Relaxed structures: Tl(0001) on MoC(10−11) (tungsten carbide structure)

The metal film is strained to fit the substrate, and the learned potential PET-MAD placed it. DFT then relaxed the substrate's upper half and the film's two nearest planes, with the rest of the film rigid.

The strained film alone (36 Tl atoms), relaxed in r2SCAN+rVV10:
36
Lattice="2.0873 -5.4242 0 13.0521 8.1363 0 0 0 30.0098" pbc="T T F"
Tl 1.752 -1.74 15.686
Tl 4.916 -0.569 15.814
Tl 11.701 5.107 15.765
Tl 8.064 0.592 16.02
Tl 8.541 3.98 15.98
Tl 4.342 -3.841 16.134
Tl 11.177 1.887 16.11
Tl 5.411 2.674 16.089
Tl 14.324 3.041 16.117
Tl 3.117 -0.717 18.725
Tl 13.087 6.217 18.716
Tl 6.234 0.478 18.842
Tl 9.986 5.044 18.805
Tl 9.378 1.707 18.898
Tl 6.826 3.832 18.892
Tl 2.609 -4.011 18.972
Tl 5.759 -2.8 18.954
Tl 12.539 2.918 18.952
Tl 1.894 -2.222 21.678
Tl 5.026 -1.017 21.678
Tl 8.159 0.188 21.678
Tl 2.416 1.092 21.678
Tl 11.291 1.394 21.678
Tl 5.549 2.298 21.678
Tl 14.423 2.599 21.678
Tl 8.681 3.503 21.678
Tl 11.813 4.708 21.678
Tl 2.589 -4.031 24.437
Tl 5.722 -2.825 24.437
Tl 3.112 -0.716 24.437
Tl 6.244 0.49 24.437
Tl 9.377 1.695 24.437
Tl 12.509 2.9 24.437
Tl 6.767 3.804 24.437
Tl 9.899 5.01 24.437
Tl 13.032 6.215 24.437

The substrate's slab alone (40 C and 40 Mo atoms), relaxed in r2SCAN+rVV10:
80
Lattice="2.0873 -5.4242 0 13.0521 8.1363 0 0 0 30.0098" pbc="T T F"
C 2.048 -2.326 5.5
C 6.093 -2.326 5.5
C 1.004 0.386 5.5
C 5.05 0.386 5.5
C 9.096 0.386 5.5
C 8.052 3.098 5.5
C 12.098 3.098 5.5
C 11.054 5.81 5.5
Mo 4.215 -1.492 5.747
Mo 8.261 -1.492 5.747
Mo 3.172 1.22 5.747
Mo 7.218 1.22 5.747
Mo 11.263 1.22 5.747
Mo 10.22 3.932 5.747
Mo 14.265 3.932 5.747
Mo 13.222 6.644 5.747
C 4.266 -3.03 7.317
C 3.222 -0.317 7.317
C 7.268 -0.317 7.317
C 6.224 2.395 7.317
C 10.27 2.395 7.317
C 14.316 2.395 7.317
C 9.226 5.107 7.317
C 13.272 5.107 7.317
Mo 2.221 -2.259 7.6
Mo 6.267 -2.259 7.6
Mo 1.178 0.453 7.6
Mo 5.224 0.453 7.6
Mo 9.269 0.453 7.6
Mo 8.226 3.165 7.6
Mo 12.272 3.165 7.6
Mo 11.228 5.877 7.6
C 2.28 -3.793 9.179
C 1.237 -1.081 9.179
C 5.283 -1.081 9.179
C 4.239 1.631 9.179
C 8.285 1.631 9.179
C 12.331 1.631 9.179
C 7.241 4.343 9.179
C 11.287 4.343 9.179
Mo 4.323 -3.007 9.493
Mo 3.279 -0.295 9.493
Mo 7.325 -0.295 9.493
Mo 6.282 2.417 9.493
Mo 10.327 2.417 9.493
Mo 14.373 2.417 9.493
Mo 9.284 5.129 9.493
Mo 13.329 5.129 9.493
C 3.33 -1.832 11.086
C 7.376 -1.832 11.086
C 2.287 0.88 11.086
C 6.332 0.88 11.086
C 10.378 0.88 11.086
C 9.335 3.592 11.086
C 13.38 3.592 11.086
C 12.337 6.304 11.086
Mo 2.344 -3.769 11.363
Mo 1.3 -1.057 11.363
Mo 5.346 -1.057 11.363
Mo 4.302 1.655 11.363
Mo 8.348 1.655 11.363
Mo 12.394 1.655 11.363
Mo 7.305 4.367 11.363
Mo 11.35 4.367 11.363
C 1.351 -2.594 12.938
C 5.397 -2.594 12.938
C 0.308 0.118 12.938
C 4.354 0.118 12.938
C 8.399 0.118 12.938
C 7.356 2.83 12.938
C 11.401 2.83 12.938
C 10.358 5.543 12.938
Mo 3.405 -1.805 13.156
Mo 7.45 -1.805 13.156
Mo 2.361 0.907 13.156
Mo 6.407 0.907 13.156
Mo 10.453 0.907 13.156
Mo 9.409 3.619 13.156
Mo 13.455 3.619 13.156
Mo 12.411 6.331 13.156

The strained film alone (36 Tl atoms), relaxed in r2SCAN+rVV10:
36
Lattice="2.0873 -5.4242 0 13.0521 8.1363 0 0 0 30.0098" pbc="T T F"
Tl 1.879 -2.226 15.264
Tl 5.011 -1.021 15.264
Tl 8.143 0.185 15.264
Tl 2.401 1.089 15.264
Tl 11.276 1.39 15.264
Tl 5.534 2.294 15.264
Tl 14.408 2.595 15.264
Tl 8.666 3.499 15.264
Tl 11.798 4.705 15.264
Tl 2.665 -4.122 18.145
Tl 5.797 -2.916 18.145
Tl 3.187 -0.807 18.145
Tl 6.32 0.398 18.145
Tl 9.452 1.604 18.145
Tl 12.585 2.809 18.145
Tl 6.842 3.713 18.145
Tl 9.975 4.919 18.145
Tl 13.107 6.124 18.145
Tl 1.902 -2.227 20.962
Tl 5.034 -1.022 20.962
Tl 8.166 0.183 20.962
Tl 2.424 1.088 20.962
Tl 11.299 1.389 20.962
Tl 5.557 2.293 20.962
Tl 14.431 2.594 20.962
Tl 8.689 3.498 20.962
Tl 11.821 4.704 20.962
Tl 2.597 -4.035 23.72
Tl 5.73 -2.83 23.72
Tl 3.12 -0.721 23.72
Tl 6.252 0.485 23.72
Tl 9.385 1.69 23.72
Tl 12.517 2.896 23.72
Tl 6.775 3.8 23.72
Tl 9.907 5.005 23.72
Tl 13.04 6.21 23.72
